Relaxed structures from a DFT study of an N dangling bond (backed by three Ga) near the interface of Si3N4 on the polar faces of GaN

They can include metastable forms and reference structures, such as a clean host or a free molecule. Learned potentials proposed many of the starting structures, and made any amorphous part.

A reaction's end (Ga75H22N146Si50, charge +1), relaxed in HSE06:
293
Lattice="11.4786 0 0 -0.4415 11.4701 0 -0.2932 -0.2245 23.9293" pbc="T T T"
H 7.234 10.31 0.014
N 10.159 1.235 0.44
N 0.027 6.628 0.536
N 9.181 4.403 0.678
N 1.685 0.436 0.847
N 6.991 1.967 0.803
N 3.835 2.721 0.826
N 0.762 3.571 0.827
N 6.126 4.982 0.753
N 3.046 5.78 0.837
N 2.167 8.859 0.825
N 10.535 9.637 0.78
N 4.303 11.091 0.768
N 8.297 7.358 0.916
N 5.258 8.082 0.882
N 7.413 10.406 1.001
Ga 8.737 2.495 1.25
Ga 10.118 7.847 1.346
Ga 9.226 10.974 1.313
Ga 6.529 0.274 1.447
Ga 3.375 0.894 1.448
Ga 0.393 1.672 1.357
Ga 5.695 3.168 1.407
Ga 10.938 4.871 1.414
Ga 4.818 6.278 1.427
Ga 1.714 7.082 1.399
Ga 0.83 10.192 1.388
Ga 2.554 4.009 1.488
Ga 7.852 5.561 1.452
Ga 3.917 9.352 1.49
Ga 7.003 8.624 1.555
N 0.354 1.744 3.33
N 8.794 2.505 3.264
N 10.963 4.832 3.33
N 1.699 7.076 3.335
N 10.105 7.845 3.305
N 9.216 10.937 3.291
N 6.529 0.196 3.396
N 3.472 0.952 3.395
N 5.649 3.262 3.361
N 2.569 4.019 3.392
N 7.867 5.551 3.369
N 4.789 6.31 3.356
N 3.905 9.364 3.403
N 0.812 10.119 3.356
N 6.996 8.609 3.455
Ga 1.679 0.451 3.987
Ga 10.087 1.236 3.992
Ga 7.011 1.994 3.959
Ga 3.904 2.731 4.031
Ga 0.791 3.509 4.002
Ga 9.203 4.266 3.982
Ga 6.1 5.025 4.019
Ga 3.019 5.805 4.021
Ga -0.064 6.597 4.018
Ga 8.347 7.335 4.017
Ga 2.121 8.868 4.024
Ga 10.525 9.648 3.978
Ga 7.452 10.428 4.008
Ga 5.224 8.088 4.055
Ga 4.342 11.161 4.057
N 10.09 1.223 5.95
N 7.003 1.988 5.925
N 0.809 3.511 5.947
N 9.212 4.275 5.927
N 10.525 9.646 5.931
N 1.685 0.455 5.953
N 3.897 2.744 5.971
N 6.109 5.035 5.951
N 3.019 5.804 5.954
N -0.066 6.582 5.954
N 8.341 7.343 5.952
N 5.223 8.09 5.98
N 2.127 8.87 5.962
N 7.45 10.412 5.954
N 4.34 11.157 5.994
Ga 6.557 0.208 6.601
Ga 3.443 0.963 6.623
Ga 0.376 1.729 6.624
Ga 8.76 2.491 6.586
Ga 5.671 3.243 6.593
Ga 2.573 4.018 6.611
Ga 10.976 4.788 6.593
Ga 7.881 5.552 6.565
Ga 4.785 6.3 6.611
Ga 1.706 7.087 6.605
Ga 10.1 7.878 6.603
Ga 7.001 8.624 6.578
Ga 3.892 9.369 6.613
Ga 0.805 10.15 6.621
Ga 9.212 10.91 6.612
N 8.757 2.496 8.534
N 5.665 3.236 8.538
N 10.99 4.789 8.538
N 7.877 5.563 8.497
N 4.787 6.287 8.548
N 1.715 7.086 8.537
N 10.107 7.901 8.547
N 6.994 8.625 8.517
N 3.891 9.354 8.547
N 6.546 0.193 8.557
N 3.445 0.965 8.573
N 0.387 1.727 8.59
N 2.576 4.017 8.558
N 0.815 10.145 8.586
N 9.212 10.907 8.568
Ga 9.203 4.299 9.13
Ga -0.057 6.599 9.143
Ga 8.332 7.352 9.123
Ga 5.233 8.081 9.146
Ga 10.084 1.226 9.194
Ga 6.991 1.978 9.189
Ga 3.897 2.748 9.219
Ga 0.831 3.512 9.243
Ga 6.127 5.014 9.162
Ga 3.012 5.798 9.206
Ga 2.132 8.858 9.225
Ga 7.441 10.396 9.191
Ga 4.318 11.139 9.178
Ga 1.705 0.44 9.281
Ga 10.544 9.677 9.286
N 8.343 7.373 11.036
N 10.063 1.241 11.132
N 9.199 4.337 11.052
N 6.142 4.98 11.109
N 3.005 5.8 11.147
N -0.06 6.631 11.06
N 5.246 8.042 11.079
N 4.28 11.087 11.112
N 6.992 1.959 11.154
N 3.896 2.754 11.17
N 0.829 3.527 11.235
N 2.145 8.83 11.178
N 7.428 10.391 11.158
N 1.716 0.423 11.257
N 10.552 9.739 11.315
Ga 6.476 0.155 11.718
Ga 8.774 2.561 11.699
Ga 10.961 4.864 11.656
Ga 7.872 5.619 11.718
Ga 4.798 6.246 11.71
Ga 10.09 7.893 11.735
Ga 6.999 8.582 11.708
Ga 0.353 1.709 11.845
Ga 5.666 3.212 11.777
Ga 1.674 7.049 11.819
Ga 3.931 9.277 11.751
Ga 3.488 0.958 11.861
Ga 2.605 4.049 11.925
Ga 9.127 10.999 11.864
Ga 0.928 10.102 12.007
H 3.736 1.107 13.443
H 0.214 1.518 13.389
N 6.111 0.009 13.552
N 8.949 2.946 13.551
N 10.8 5.192 13.589
N 8.088 5.766 13.632
N 5.018 6.087 13.604
N 9.995 7.808 13.631
N 6.984 8.268 13.596
N 1.399 7.126 13.741
N 4.059 8.669 13.743
N 2.952 4.269 13.802
N 9.029 -0.005 13.938
N 5.579 3.122 13.873
H -0.012 4.53 14.01
N 1.567 9.81 13.959
H 6.548 3.376 14.09
Si 9.158 4.566 14.08
H 4.267 9.602 14.127
Si 8.401 7.406 14.151
Si 5.496 7.596 14.194
Si -0.219 6.829 14.265
Si 4.555 4.636 14.361
H 0.456 2.653 14.468
Si 2.383 8.333 14.48
H 9.326 10.97 14.486
Si 5.614 1.333 14.587
Si 6.965 11.177 14.622
Si 8.845 1.712 14.715
N 0.559 3.394 15.163
N 7.266 1.37 15.29
Si 2.181 3.905 15.273
Si 0.902 10.594 15.253
N 1.529 0.8 15.512
N 9.212 4.32 15.747
N 10.679 10.644 15.678
N 4.665 0.464 15.906
N 10.107 1.833 15.912
N 3.372 2.738 15.853
N 5.696 7.641 15.906
N 8.47 7.848 15.858
N 6.593 10.169 15.927
N -0.387 6.779 16.016
N 4.706 4.826 16.093
Si 10.62 3.456 16.175
N 2.808 8.038 16.171
Si -0.091 0.801 16.28
Si 3.029 1.175 16.28
H 9.048 5.108 16.357
N 1.953 5.248 16.407
Si 7.04 8.582 16.434
Si 9.809 7.577 16.896
Si 4.38 7.926 16.898
N 1.293 10.025 16.895
Si 5.277 10.861 16.914
Si 4.538 3.336 16.986
H 6.414 2.043 17.064
Si 3.448 5.389 17.202
Si 0.496 5.745 17.153
Si -0.358 10.193 17.296
N 4.251 9.574 17.524
N 11.071 4.21 17.619
Si 2.517 9.162 17.593
N 5.693 2.349 17.722
H 6.814 6.045 17.846
N 2.597 1.352 17.928
N 10.311 8.906 17.938
N -0.139 0.308 18.004
N 9.407 6.427 18.093
N 4.064 6.696 18.101
N 6.854 0.115 18.173
N 3.506 4.002 18.211
N 7.089 8.763 18.15
H 2.043 0.613 18.333
H 8.763 2.138 18.644
N 0.611 6.736 18.593
Si 7.936 5.989 18.797
Si 2.676 2.727 18.936
Si 7.376 10.355 18.873
Si 5.915 1.27 19.147
N 9.654 2.204 19.126
Si 10.07 3.885 19.055
N 8.363 4.425 19.345
N 2.115 8.843 19.332
Si 10.37 0.678 19.414
Si 10.573 6.509 19.375
N 8.984 10.665 19.5
Si 10.117 9.293 19.635
Si 6.507 8.122 19.711
Si 4.283 6.279 19.815
Si 1.611 7.265 19.931
N 4.986 -0.068 19.953
N 1.302 3.03 19.966
N 3.804 2.297 20.135
N 10.937 4.976 20.091
N 5.433 4.906 20.186
N 7.503 6.857 20.248
N 2.574 5.863 20.285
N 9.907 7.769 20.322
N 4.901 7.923 20.268
N 6.645 9.75 20.313
N 6.391 2.479 20.367
Si 7.111 4.041 20.43
N 2.146 0.315 20.505
Si 1.136 4.658 20.604
N -0.019 9.884 20.591
Si 1.724 10.06 20.57
Si 3.779 0.73 20.793
Si 4.892 3.367 20.75
Si 4.791 9.737 20.792
Si 1.136 1.597 21.044
N 10.996 0.933 21.137
H -0.377 10.695 21.107
Si 8.694 7.373 21.462
H 0.166 8.227 21.508
N 0.706 7.363 21.559
N 3.147 9.882 21.666
Si 7.27 10.087 21.907
N 8.375 0.275 22.149
N 7.367 4.296 22.173
N 0.806 4.838 22.337
N 8.204 8.737 22.324
N 4.5 3.647 22.415
N 9.545 6.021 22.362
N 5.538 10.141 22.398
H 7.572 0.818 22.48
N 4.084 0.934 22.471
Si 9.813 1.251 22.493
N 1.676 2.3 22.534
N 10.13 3.034 22.522
H 5.485 6.116 22.567
Si -0.176 6.235 22.626
Si 8.972 4.393 22.832
Si 5.797 4.714 22.923
Si 4.06 10.822 22.944
Si 3.426 2.392 23.029
Si 0.376 3.346 23.029
H 2.708 5.509 23.748
H 1.919 8.64 23.734
H 10.167 9.396 23.691
H 7.956 7.298 23.836
H 5.019 7.924 23.795

A reaction's end (Ga75H22N146Si50, charge +1), relaxed in HSE06:
293
Lattice="11.4786 0 0 -0.4415 11.4701 0 -0.2932 -0.2245 23.9293" pbc="T T T"
H 7.246 10.297 0.021
N 10.16 1.237 0.443
N 0.03 6.631 0.526
N 9.185 4.408 0.679
N 6.992 1.967 0.81
N 3.839 2.713 0.835
N 0.76 3.573 0.831
N 6.132 4.984 0.76
N 10.537 9.647 0.78
N 4.303 11.086 0.775
N 1.677 0.457 0.924
N 8.309 7.364 0.926
N 5.273 8.082 0.919
N 3.052 5.768 0.963
N 2.156 8.865 0.985
N 7.418 10.406 1.008
Ga 8.734 2.505 1.251
Ga 1.766 7.075 1.346
Ga 10.137 7.849 1.34
Ga 9.229 10.976 1.316
Ga 6.53 0.27 1.446
Ga 0.369 1.709 1.376
Ga 5.697 3.177 1.411
Ga 10.949 4.887 1.409
Ga 4.786 6.273 1.434
Ga 0.852 10.157 1.364
Ga 3.406 0.903 1.464
Ga 2.569 4.043 1.482
Ga 7.853 5.569 1.453
Ga 3.897 9.332 1.498
Ga 7.006 8.621 1.568
N 0.354 1.753 3.343
N 8.801 2.51 3.267
N 10.97 4.837 3.33
N 10.117 7.853 3.304
N 9.222 10.945 3.295
N 6.539 0.202 3.4
N 3.482 0.953 3.408
N 5.658 3.265 3.369
N 2.573 4 3.414
N 7.881 5.554 3.374
N 4.82 6.316 3.393
N 1.706 7.078 3.368
N 3.935 9.374 3.437
N 0.82 10.15 3.375
N 7.014 8.615 3.47
Ga 1.688 0.473 3.996
Ga 10.088 1.24 3.996
Ga 7.018 1.999 3.957
Ga 3.914 2.737 4.037
Ga 0.798 3.521 4.006
Ga 9.213 4.271 3.98
Ga 6.115 5.029 4.025
Ga 3.037 5.8 3.996
Ga -0.055 6.602 4.014
Ga 8.361 7.338 4.017
Ga 2.141 8.871 3.998
Ga 10.525 9.654 3.971
Ga 7.459 10.432 4.01
Ga 5.243 8.089 4.066
Ga 4.358 11.162 4.066
N 7.011 1.99 5.928
N 9.22 4.277 5.93
N 10.534 9.651 5.929
N 1.692 0.463 5.963
N 10.096 1.226 5.955
N 3.906 2.745 5.98
N 0.813 3.514 5.955
N 6.121 5.034 5.962
N 3.027 5.804 5.952
N -0.06 6.584 5.958
N 8.351 7.345 5.956
N 5.233 8.093 5.997
N 2.131 8.876 5.957
N 7.458 10.416 5.959
N 4.347 11.164 6.005
Ga 6.567 0.212 6.603
Ga 3.451 0.967 6.628
Ga 0.38 1.734 6.627
Ga 8.766 2.496 6.586
Ga 5.68 3.245 6.595
Ga 2.58 4.023 6.606
Ga 10.981 4.791 6.593
Ga 7.891 5.555 6.566
Ga 4.791 6.299 6.606
Ga 1.717 7.088 6.592
Ga 10.109 7.88 6.599
Ga 7.012 8.627 6.579
Ga 3.898 9.372 6.608
Ga 0.814 10.153 6.617
Ga 9.219 10.914 6.611
N 8.762 2.497 8.537
N 5.67 3.237 8.544
N 10.995 4.792 8.541
N 7.883 5.565 8.501
N 4.791 6.287 8.55
N 1.721 7.088 8.533
N 10.113 7.904 8.547
N 7 8.627 8.521
N 3.894 9.355 8.547
N 6.552 0.194 8.561
N 3.449 0.966 8.579
N 0.392 1.729 8.595
N 2.58 4.018 8.56
N 0.82 10.148 8.586
N 9.219 10.909 8.569
Ga 9.208 4.3 9.128
Ga -0.051 6.601 9.138
Ga 8.338 7.354 9.12
Ga 5.238 8.081 9.14
Ga 10.089 1.227 9.194
Ga 6.997 1.978 9.188
Ga 3.902 2.75 9.217
Ga 0.835 3.515 9.241
Ga 6.132 5.016 9.159
Ga 3.016 5.8 9.2
Ga 2.136 8.859 9.219
Ga 7.447 10.396 9.189
Ga 4.323 11.139 9.175
Ga 1.709 0.441 9.28
Ga 10.549 9.679 9.282
N 8.346 7.374 11.034
N 10.066 1.241 11.133
N 9.201 4.337 11.051
N 6.144 4.98 11.11
N 3.007 5.799 11.148
N -0.059 6.632 11.057
N 5.248 8.042 11.077
N 4.283 11.087 11.111
N 6.995 1.959 11.155
N 3.899 2.754 11.173
N 0.832 3.527 11.236
N 2.147 8.829 11.176
N 7.432 10.391 11.157
N 1.719 0.424 11.259
N 10.555 9.739 11.313
Ga 6.48 0.153 11.713
Ga 8.777 2.561 11.696
Ga 10.962 4.865 11.651
Ga 7.876 5.62 11.713
Ga 4.802 6.246 11.705
Ga 10.091 7.894 11.73
Ga 7 8.583 11.703
Ga 3.933 9.276 11.746
Ga 0.355 1.709 11.844
Ga 5.671 3.213 11.772
Ga 1.674 7.05 11.813
Ga 3.493 0.956 11.858
Ga 2.608 4.047 11.914
Ga 9.13 10.998 11.862
Ga 0.929 10.101 12.001
H 3.746 1.109 13.442
H 0.219 1.52 13.389
N 6.112 0.003 13.548
N 8.945 2.945 13.548
N 10.794 5.192 13.584
N 8.082 5.766 13.629
N 5.013 6.085 13.604
N 9.992 7.809 13.627
N 6.98 8.267 13.593
N 1.399 7.118 13.739
N 4.056 8.666 13.74
N 2.958 4.265 13.807
N 9.03 -0.007 13.935
N 5.58 3.121 13.877
H -0.02 4.529 14.006
N 1.561 9.802 13.955
H 6.551 3.372 14.091
Si 9.153 4.565 14.077
Si 8.398 7.406 14.148
H 4.263 9.599 14.123
Si 5.493 7.598 14.193
Si -0.226 6.827 14.261
Si 4.567 4.633 14.367
H 0.456 2.655 14.461
Si 2.382 8.329 14.478
H 9.327 10.969 14.484
Si 5.617 1.327 14.58
Si 6.966 11.171 14.618
Si 8.843 1.709 14.709
N 0.553 3.398 15.156
Si 0.897 10.59 15.249
N 7.265 1.365 15.285
Si 2.167 3.915 15.281
N 1.527 0.797 15.504
N 9.204 4.318 15.743
N 10.675 10.644 15.672
N 4.661 0.469 15.897
N 10.106 1.832 15.904
N 3.356 2.748 15.853
N 5.692 7.639 15.903
N 8.465 7.847 15.854
N 6.588 10.166 15.922
N -0.396 6.776 16.008
N 4.706 4.824 16.096
Si 10.612 3.455 16.17
N 2.805 8.035 16.168
Si -0.095 0.799 16.277
Si 3.025 1.173 16.272
H 9.042 5.105 16.355
N 1.948 5.254 16.406
Si 7.036 8.58 16.434
Si 9.802 7.573 16.895
Si 4.377 7.924 16.897
N 1.288 10.021 16.888
Si 5.274 10.863 16.911
Si 4.538 3.336 16.988
H 6.413 2.042 17.061
Si 0.483 5.745 17.149
Si 3.443 5.389 17.207
Si -0.364 10.191 17.291
N 4.244 9.576 17.514
N 11.067 4.207 17.612
Si 2.51 9.159 17.591
N 5.687 2.344 17.716
H 6.808 6.045 17.842
N 2.593 1.353 17.919
N 10.3 8.908 17.929
N -0.141 0.308 17.998
N 9.4 6.425 18.091
N 4.062 6.694 18.099
N 7.083 8.762 18.148
N 6.846 0.114 18.168
N 3.498 3.993 18.203
H 2.031 0.615 18.316
N 0.595 6.74 18.576
H 8.745 2.136 18.665
Si 7.929 5.986 18.795
Si 2.675 2.718 18.942
Si 7.368 10.356 18.871
Si 10.061 3.884 19.048
Si 5.907 1.27 19.149
N 9.651 2.203 19.117
N 8.356 4.422 19.34
N 2.107 8.838 19.321
Si 10.366 0.679 19.412
Si 10.568 6.509 19.378
N 8.976 10.67 19.49
Si 10.103 9.295 19.625
Si 6.502 8.121 19.711
Si 4.276 6.275 19.818
N 4.985 -0.067 19.946
Si 1.598 7.257 19.914
N 1.303 3.023 19.972
N 3.809 2.284 20.13
N 10.932 4.97 20.077
N 5.423 4.899 20.177
N 7.494 6.854 20.247
N 2.559 5.85 20.251
N 9.879 7.774 20.309
N 4.895 7.923 20.26
N 6.642 9.75 20.311
N 6.394 2.476 20.36
Si 7.109 4.04 20.434
N 2.135 0.313 20.495
Si 1.129 4.655 20.603
N -0.029 9.88 20.577
Si 1.717 10.055 20.563
Si 3.772 0.713 20.798
Si 4.893 3.358 20.754
Si 4.787 9.741 20.79
Si 1.128 1.59 21.047
N 10.989 0.928 21.135
H -0.388 10.685 21.101
N 0.663 7.338 21.497
Si 8.684 7.369 21.468
H 0.146 8.215 21.471
N 3.147 9.901 21.64
Si 7.26 10.086 21.912
N 8.37 0.274 22.153
N 7.364 4.292 22.172
N 0.786 4.827 22.322
N 8.194 8.736 22.324
N 4.513 3.631 22.416
N 9.543 6.02 22.354
N 5.529 10.141 22.395
H 7.568 0.815 22.489
N 4.067 0.925 22.477
Si 9.806 1.253 22.496
N 1.667 2.281 22.547
N 10.124 3.03 22.522
H 5.5 6.111 22.56
Si -0.171 6.232 22.626
H 3.078 7.538 22.732
Si 8.969 4.393 22.833
Si 5.793 4.714 22.935
H 3.174 6.814 22.899
Si 3.431 2.394 23.04
Si 0.373 3.347 23.035
Si 4.048 10.811 22.951
H 10.171 9.401 23.691
H 7.959 7.304 23.847
H 5.006 7.908 23.831
